Relaxed surfaces of BaSnAg2S4 (I222)

Miller indices refer to the conventional cell with roughly a = 7.2 Å, b = 6.8 Å, c = 8.1 Å. A slab's termination, or an adsorbate's site, needn't be the most stable one. Unless it was free, the lattice is the bulk crystal's, which may come from another functional.

A (100) slab (6 Ag, 3 Ba, 12 S and 3 Sn atoms), relaxed in r2SCAN+rVV10:
24
Lattice="6.8536 0 0 0 8.0841 0 0 0 25.7249" pbc="T T F"
S 5.543 2.479 7.816
S 1.31 5.605 7.816
Sn 0 4.042 9.064
Ag 3.574 2.605 9.222
Ag 3.28 5.479 9.222
Ba 0 0 9.37
S 1.487 2.687 10.468
S 5.366 5.397 10.468
S 4.838 1.409 11.517
S 2.016 6.675 11.517
Sn 3.427 0 12.862
Ag 0 1.517 12.862
Ba 3.427 4.042 12.862
Ag 0 6.567 12.862
S 2.016 1.409 14.208
S 4.838 6.675 14.208
S 5.366 2.687 15.257
S 1.487 5.397 15.257
Ba 0 0 16.355
Ag 3.28 2.605 16.503
Ag 3.574 5.479 16.503
Sn 0 4.042 16.661
S 1.31 2.479 17.908
S 5.543 5.605 17.908

A (001) slab (6 Ag, 3 Ba, 12 S and 3 Sn atoms), relaxed in r2SCAN+rVV10:
24
Lattice="6.8536 0 0 0 7.1397 0 0 0 26.9268" pbc="T T F"
S 5.346 1.4 8.036
S 1.508 5.74 8.036
Ag 3.427 0 8.135
Sn 0 0 9.28
Ba 3.427 3.57 9.523
S 1.356 1.402 10.736
S 5.498 5.738 10.736
Ag 3.427 0 11.084
Ag 0 3.57 11.879
S 4.809 2.163 12.102
S 2.044 4.977 12.102
Ba 0 0 13.463
Sn 3.427 3.57 13.463
S 2.044 2.163 14.824
S 4.809 4.977 14.824
Ag 0 3.57 15.048
Ag 3.427 0 15.843
S 5.498 1.402 16.191
S 1.356 5.738 16.191
Ba 3.427 3.57 17.404
Sn 0 0 17.647
Ag 3.427 0 18.791
S 1.508 1.4 18.891
S 5.346 5.74 18.891

A (101) slab (12 Ag, 6 Ba, 24 S and 6 Sn atoms), relaxed in r2SCAN+rVV10:
48
Lattice="6.8536 0 0 0 10.7856 0 0 0 31.8543" pbc="T T F"
Ba 6.798 10.774 8.366
S 5.595 2.888 8.456
S 2.026 8.501 8.464
Ag 3.618 2.094 9.633
Ag 0.217 7.317 9.612
Sn 3.373 8.423 10.445
Sn 0.017 3.171 10.476
S 1.391 5.117 10.506
S 1.538 1.275 10.594
S 4.939 6.626 10.565
S 4.772 10.415 10.554
Ag 3.584 4.44 11.354
Ag 6.719 9.45 11.716
S 5.407 3.139 12.402
S 2.011 8.532 12.445
Ba 3.356 0.687 13.267
Ba 6.788 6.041 13.256
S 1.983 3.579 13.934
S 5.39 8.987 14.01
Ag 6.802 2.596 14.899
Ag 3.332 7.944 14.888
S 1.352 0.236 15.83
S 4.745 5.658 15.804
Sn 3.357 3.7 15.89
S 4.779 1.764 16.025
Sn 6.784 9.084 15.965
S 1.318 7.127 16.05
Ag 6.759 4.841 16.966
Ag 3.375 10.189 16.955
S 1.963 3.797 17.844
S 5.41 9.205 17.92
Ba 6.782 1.312 18.588
Ba 3.361 6.744 18.598
S 5.437 4.253 19.409
S 1.98 9.646 19.452
Ag 3.292 3.334 20.139
Ag 0.158 8.345 20.5
S 4.965 0.725 21.26
S 1.345 2.37 21.3
S 1.512 6.159 21.289
S 4.818 7.668 21.349
Sn 6.8 4.362 21.409
Sn 3.444 9.614 21.379
Ag 3.643 5.468 22.242
Ag 0.191 10.69 22.221
S 5.452 4.283 23.39
S 2.169 9.897 23.398
Ba 3.371 2.011 23.488
